Relaxed structures from a DFT study of BN adsorbed on Ni-terminated δ-Ni2Si(100) (axes b < a < c)

They can include metastable forms and reference structures, such as a clean host or a free molecule. Learned potentials proposed many of the starting structures, and made any amorphous part.

A slab (BNNi48Si24), relaxed in rev-vdW-DF2 with the first 32 atoms held:
74
Lattice="10.2355 0 0 -0.551 10.2207 0 0 0 20" pbc="T T F"
Ni 0.311 1.679 6
Ni 7.85 4.234 6
Ni 5.154 6.789 6
Ni 2.457 9.344 6
Ni 4.737 0.949 6.646
Ni 2.041 3.504 6.646
Ni 9.58 6.059 6.646
Ni 6.883 8.614 6.646
Si 9.008 0.055 6.872
Si 6.311 2.61 6.872
Si 3.615 5.165 6.872
Si 0.918 7.72 6.872
Si 2.542 1.332 7.232
Si -0.155 3.887 7.232
Si 7.384 6.443 7.232
Si 4.687 8.998 7.232
Ni 8.507 2.226 7.459
Ni 5.81 4.782 7.459
Ni 3.114 7.337 7.459
Ni 0.417 9.892 7.459
Ni 6.777 0.401 8.104
Ni 4.081 2.956 8.104
Ni 1.384 5.511 8.104
Ni 8.923 8.067 8.104
Ni 0.762 2.154 8.508
Ni 8.3 4.709 8.508
Ni 5.604 7.264 8.508
Ni 2.907 9.819 8.508
Ni 9.268 0.329 9.154
Ni 6.571 2.884 9.154
Ni 3.874 5.439 9.154
Ni 1.178 7.994 9.154
Si 4.996 1.221 9.339
Si 9.83 6.329 9.253
Si 2.303 3.778 9.359
Si 7.145 8.883 9.378
Si 8.731 2.467 9.781
Si 6.027 5.017 9.78
Si 3.346 7.569 9.796
Si 0.65 10.132 9.783
Ni 2.773 1.575 9.927
Ni 0.084 4.139 9.914
Ni 4.921 9.243 9.922
Ni 7.612 6.682 9.956
Ni 7.201 0.829 10.54
Ni 4.481 3.382 10.529
Ni 9.336 8.535 10.547
Ni 1.819 5.949 10.563
Ni 0.346 1.72 11.031
Ni 7.873 4.281 11.043
Ni 2.506 9.367 11.05
Ni 5.189 6.829 11.072
Ni 9.564 6.101 11.431
Ni 4.718 0.925 11.567
Ni 1.99 3.492 11.593
Ni 6.874 8.518 11.623
Si 8.934 -0.001 12.202
Ni 8.471 2.206 12.209
Si -0.203 3.875 12.224
Ni 5.729 4.729 12.188
Si 0.9 7.688 12.211
Ni 0.401 9.895 12.22
Si 2.532 1.318 12.251
Si 6.239 2.535 12.276
Si 3.495 5.074 12.294
Si 7.335 6.324 12.343
Ni 3.098 7.289 12.257
Si 4.677 8.977 12.253
Ni 6.742 0.352 12.887
Ni 4.034 2.905 12.904
Ni 1.205 5.486 12.981
Ni 8.984 8.136 12.957
B 9.75 6.086 13.667
N 8.437 6.427 13.743

A slab (BNNi48Si24), relaxed in rev-vdW-DF2 with the first 32 atoms held:
74
Lattice="10.2355 0 0 -0.551 10.2207 0 0 0 20" pbc="T T F"
Ni 0.311 1.679 6
Ni 7.85 4.234 6
Ni 5.154 6.789 6
Ni 2.457 9.344 6
Ni 4.737 0.949 6.646
Ni 2.041 3.504 6.646
Ni 9.58 6.059 6.646
Ni 6.883 8.614 6.646
Si 9.008 0.055 6.872
Si 6.311 2.61 6.872
Si 3.615 5.165 6.872
Si 0.918 7.72 6.872
Si 2.542 1.332 7.232
Si -0.155 3.887 7.232
Si 7.384 6.443 7.232
Si 4.687 8.998 7.232
Ni 8.507 2.226 7.459
Ni 5.81 4.782 7.459
Ni 3.114 7.337 7.459
Ni 0.417 9.892 7.459
Ni 6.777 0.401 8.104
Ni 4.081 2.956 8.104
Ni 1.384 5.511 8.104
Ni 8.923 8.067 8.104
Ni 0.762 2.154 8.508
Ni 8.3 4.709 8.508
Ni 5.604 7.264 8.508
Ni 2.907 9.819 8.508
Ni 9.268 0.329 9.154
Ni 6.571 2.884 9.154
Ni 3.874 5.439 9.154
Ni 1.178 7.994 9.154
Si 9.843 6.324 9.316
Si 7.142 8.89 9.341
Si 4.996 1.224 9.374
Si 2.295 3.786 9.386
Si 8.727 2.462 9.785
Si 6.041 5.011 9.768
Si 3.355 7.573 9.794
Si 0.641 10.152 9.789
Ni 2.778 1.596 9.939
Ni 7.623 6.692 9.92
Ni 4.918 9.236 9.931
Ni 0.068 4.133 9.999
Ni 7.186 0.839 10.544
Ni 1.814 5.954 10.522
Ni 9.339 8.526 10.525
Ni 4.525 3.428 10.583
Ni 7.907 4.325 10.936
Ni 2.457 9.369 11.038
Ni 0.325 1.764 11.051
Ni 5.203 6.699 11.091
Ni 9.62 6.114 11.544
Ni 4.652 0.874 11.605
Ni 2.002 3.506 11.639
Ni 6.84 8.536 11.557
Ni 8.386 2.148 12.206
Ni 3.102 7.305 12.198
Ni 0.354 9.902 12.211
Si 8.352 10.174 12.191
Si 2.474 1.339 12.268
Si 3.637 5.095 12.295
Si 7.412 6.413 12.269
Si 0.878 7.72 12.304
Si 4.662 8.925 12.252
Si 6.12 2.398 12.375
Si -0.098 4.021 12.408
Ni 5.92 4.667 12.391
Ni 6.708 0.26 12.91
Ni 1.451 5.577 12.902
Ni 8.89 8.044 12.896
Ni 3.998 2.907 12.953
B 7.591 3.953 13.068
N 8.846 3.59 13.502

A slab (BNNi48Si24), relaxed in rev-vdW-DF2 with the first 32 atoms held:
74
Lattice="10.2355 0 0 -0.551 10.2207 0 0 0 20" pbc="T T F"
Ni 0.311 1.679 6
Ni 7.85 4.234 6
Ni 5.154 6.789 6
Ni 2.457 9.344 6
Ni 4.737 0.949 6.646
Ni 2.041 3.504 6.646
Ni 9.58 6.059 6.646
Ni 6.883 8.614 6.646
Si 9.008 0.055 6.872
Si 6.311 2.61 6.872
Si 3.615 5.165 6.872
Si 0.918 7.72 6.872
Si 2.542 1.332 7.232
Si -0.155 3.887 7.232
Si 7.384 6.443 7.232
Si 4.687 8.998 7.232
Ni 8.507 2.226 7.459
Ni 5.81 4.782 7.459
Ni 3.114 7.337 7.459
Ni 0.417 9.892 7.459
Ni 6.777 0.401 8.104
Ni 4.081 2.956 8.104
Ni 1.384 5.511 8.104
Ni 8.923 8.067 8.104
Ni 0.762 2.154 8.508
Ni 8.3 4.709 8.508
Ni 5.604 7.264 8.508
Ni 2.907 9.819 8.508
Ni 9.268 0.329 9.154
Ni 6.571 2.884 9.154
Ni 3.874 5.439 9.154
Ni 1.178 7.994 9.154
Si 4.982 1.2 9.293
Si 2.283 3.78 9.34
Si 7.147 8.873 9.337
Si 9.839 6.332 9.357
Si 6.057 5.055 9.732
Si 8.755 2.482 9.765
Si 3.35 7.588 9.79
Si 0.656 10.142 9.788
Ni 2.788 1.593 9.928
Ni 4.93 9.242 9.936
Ni 0.082 4.138 9.962
Ni 7.627 6.692 9.955
Ni 7.266 0.813 10.529
Ni 1.794 5.978 10.539
Ni 9.365 8.506 10.539
Ni 4.494 3.483 10.553
Ni 2.523 9.42 11.047
Ni 0.288 1.715 11.062
Ni 7.845 4.254 11.052
Ni 5.194 6.732 11.087
Ni 4.751 0.961 11.546
Ni 2.023 3.461 11.589
Ni 9.54 6.02 11.592
Ni 6.845 8.59 11.575
Si 6.313 2.62 11.693
Si 3.522 5.134 12.128
Ni 3.081 7.348 12.218
Ni 0.415 9.864 12.217
Si 8.412 10.185 12.2
Si 2.536 1.328 12.261
Si -0.194 3.856 12.305
Si 7.349 6.434 12.291
Si 0.837 7.641 12.287
Si 4.689 9.003 12.277
Ni 8.467 2.176 12.441
Ni 5.765 4.792 12.543
Ni 1.345 5.468 12.888
Ni 8.879 8.031 12.895
Ni 6.794 0.401 12.96
Ni 4.07 2.953 12.964
N 5.869 3.187 13.59
B 6.857 2.246 13.715

A slab (BNNi48Si24), relaxed in rev-vdW-DF2 with the first 32 atoms held:
74
Lattice="10.2355 0 0 -0.551 10.2207 0 0 0 20" pbc="T T F"
Ni 0.311 1.679 6
Ni 7.85 4.234 6
Ni 5.154 6.789 6
Ni 2.457 9.344 6
Ni 4.737 0.949 6.646
Ni 2.041 3.504 6.646
Ni 9.58 6.059 6.646
Ni 6.883 8.614 6.646
Si 9.008 0.055 6.872
Si 6.311 2.61 6.872
Si 3.615 5.165 6.872
Si 0.918 7.72 6.872
Si 2.542 1.332 7.232
Si -0.155 3.887 7.232
Si 7.384 6.443 7.232
Si 4.687 8.998 7.232
Ni 8.507 2.226 7.459
Ni 5.81 4.782 7.459
Ni 3.114 7.337 7.459
Ni 0.417 9.892 7.459
Ni 6.777 0.401 8.104
Ni 4.081 2.956 8.104
Ni 1.384 5.511 8.104
Ni 8.923 8.067 8.104
Ni 0.762 2.154 8.508
Ni 8.3 4.709 8.508
Ni 5.604 7.264 8.508
Ni 2.907 9.819 8.508
Ni 9.268 0.329 9.154
Ni 6.571 2.884 9.154
Ni 3.874 5.439 9.154
Ni 1.178 7.994 9.154
Si 4.985 1.223 9.308
Si 2.293 3.783 9.34
Si 9.84 6.322 9.349
Si 7.143 8.878 9.37
Si 8.754 2.492 9.717
Si 6.043 5.035 9.795
Si 3.357 7.574 9.78
Si 0.663 10.14 9.767
Ni 2.771 1.589 9.93
Ni 4.953 9.267 9.917
Ni 0.078 4.134 9.952
Ni 7.614 6.691 9.956
Ni 4.478 3.429 10.529
Ni 1.81 5.953 10.538
Ni 9.381 8.466 10.53
Ni 7.25 0.905 10.597
Ni 2.547 9.378 10.99
Ni 0.295 1.731 11.066
Ni 7.875 4.128 11.106
Ni 5.215 6.888 11.064
Ni 4.688 0.956 11.534
Ni 2.003 3.48 11.572
Ni 9.513 5.997 11.58
Ni 6.875 8.686 11.655
Si 9.111 0.095 11.832
Si 6.208 2.607 12.1
Ni 5.748 4.804 12.221
Ni 3.069 7.311 12.22
Si 0.822 7.58 12.239
Si 4.61 9.009 12.23
Ni 0.481 9.808 12.162
Si 2.507 1.335 12.271
Si -0.204 3.836 12.283
Si 3.514 5.098 12.281
Si 7.353 6.418 12.271
Ni 8.426 2.2 12.616
Ni 4.036 2.928 12.893
Ni 1.318 5.441 12.906
Ni 8.851 8.012 12.935
Ni 6.556 0.442 12.979
N 8.347 0.603 13.661
B 7.826 9.462 13.658
